Relaxed surfaces of LaIr2 (Fd-3m)

Miller indices refer to the conventional cell with roughly a = 7.7 Å. A slab's termination, or an adsorbate's site, needn't be the most stable one. Unless it was free, the lattice is the bulk crystal's, which may come from another functional.

A (110) slab (40 Ir and 20 La atoms), relaxed in r2SCAN:
60
Lattice="5.4463 0 0 0 15.4044 0 0 0 29.2557" pbc="T T F"
La 1.362 0.891 8.021
La 4.085 6.835 8.033
Ir 0.002 3.876 8.188
Ir 2.722 3.876 8.188
Ir 1.362 13.482 9.242
Ir 4.085 1.982 9.298
Ir 1.362 5.762 9.317
Ir 4.085 9.674 9.294
La 4.085 12.77 9.876
La 1.362 10.427 10.045
Ir 0.005 0.048 10.552
Ir 2.718 0.048 10.552
Ir 0.003 7.696 10.57
Ir 2.721 7.696 10.57
La 1.362 2.901 10.737
La 4.085 4.861 10.75
Ir 4.085 9.632 11.891
Ir 1.362 13.432 11.852
Ir 4.085 1.917 11.972
Ir 1.362 5.832 11.988
Ir 0.015 11.511 13.086
Ir 2.708 11.511 13.086
La 4.085 14.319 13.127
La 1.362 8.732 13.239
La 1.362 0.909 13.303
Ir 2.734 3.905 13.366
Ir 5.435 3.905 13.366
La 4.085 6.829 13.396
Ir 4.085 1.926 14.628
Ir 4.085 9.628 14.628
Ir 1.362 13.416 14.559
Ir 1.362 5.839 14.697
La 4.085 12.426 15.86
Ir 2.734 15.351 15.889
Ir 5.435 15.351 15.889
La 1.362 2.942 15.952
La 1.362 10.524 16.017
La 4.085 4.937 16.129
Ir 0.015 7.745 16.17
Ir 2.708 7.745 16.17
Ir 4.085 1.934 17.284
Ir 1.362 13.423 17.267
Ir 1.362 5.823 17.404
Ir 4.085 9.624 17.365
La 1.362 0.95 18.519
La 4.085 14.395 18.505
Ir 0.005 3.803 18.704
Ir 2.718 3.803 18.704
Ir 0.003 11.56 18.686
Ir 2.721 11.56 18.686
La 1.362 8.829 19.211
La 4.085 6.485 19.38
Ir 1.362 13.493 19.939
Ir 4.085 1.869 19.958
Ir 1.362 5.773 20.014
Ir 4.085 9.582 19.962
Ir 0.002 15.38 21.068
Ir 2.722 15.38 21.068
La 1.362 2.96 21.234
La 4.085 12.42 21.222
